Relaxed crystal structures

BaTeO3 (Ama2), relaxed in r2SCAN:
{"group": "Ama2", "cell": {"a": 5.965, "b": 13.755, "c": 4.6}, "sites": [["Ba", "4b", 0.25, 0.3436, -0.032], ["Te", "4b", 0.25, 0.0761, -0.0088], ["O", "4b", 0.25, 0.059, 0.3959], ["O", "8c", 0.0132, 0.1646, -0.0387]]}

BaTeO3 (C2/c), relaxed in r2SCAN:
{"group": "C2/c", "cell": {"a": 13.727, "b": 4.62, "c": 11.912, "beta": 89.86}, "sites": [["Ba", "8f", 0.3439, 0.0024, 0.1245], ["Te", "8f", 0.0757, 0.0217, 0.1242], ["O", "8f", 0.0572, 0.4237, 0.1224], ["O", "8f", 0.1651, -0.0082, 0.006], ["O", "8f", 0.1639, -0.004, 0.2432]]}

SrTeO3 (P21/c), relaxed in r2SCAN:
{"group": "P2_1/c", "cell": {"a": 7.966, "b": 5.714, "c": 8.363, "beta": 113.99}, "sites": [["Sr", "4e", 0.1405, 0.2218, 0.1841], ["Te", "4e", 0.3452, 0.7345, 0.5294], ["O", "4e", 0.1627, 0.5101, 0.4109], ["O", "4e", 0.1817, 0.5151, 0.9794], ["O", "4e", 0.3481, 0.6412, 0.7492]]}

BaTeO3 (P-1), relaxed in r2SCAN:
{"group": "P-1", "cell": {"a": 7.25, "b": 9.151, "c": 12.036, "alpha": 90.02, "beta": 90.05, "gamma": 108.2}, "sites": [["Ba", "2i", 0.1839, 0.1698, 0.1191], ["Ba", "2i", 0.187, 0.1718, 0.6179], ["Ba", "2i", 0.1869, 0.6692, 0.6331], ["Ba", "2i", 0.1869, 0.6736, 0.1304], ["Te", "2i", 0.3488, 0.4472, 0.8799], ["Te", "2i", 0.3503, 0.971, 0.3821], ["Te", "2i", 0.3528, 0.4713, 0.367], ["Te", "2i", 0.353, 0.9519, 0.8708], ["O", "2i", 0.1635, 0.4004, 0.2565], ["O", "2i", 0.1645, 0.8955, 0.4934], ["O", "2i", 0.1698, 0.4337, 0.9935], ["O", "2i", 0.1729, 0.9351, 0.7568], ["O", "2i", 0.1739, 0.4046, 0.7603], ["O", "2i", 0.1777, 0.9087, 0.9903], ["O", "2i", 0.1824, 0.9303, 0.2601], ["O", "2i", 0.1875, 0.4345, 0.49], ["O", "2i", 0.3836, 0.2552, 0.9051], ["O", "2i", 0.3873, 0.1807, 0.4067], ["O", "2i", 0.391, 0.7602, 0.8481], ["O", "2i", 0.3963, 0.682, 0.3429]]}
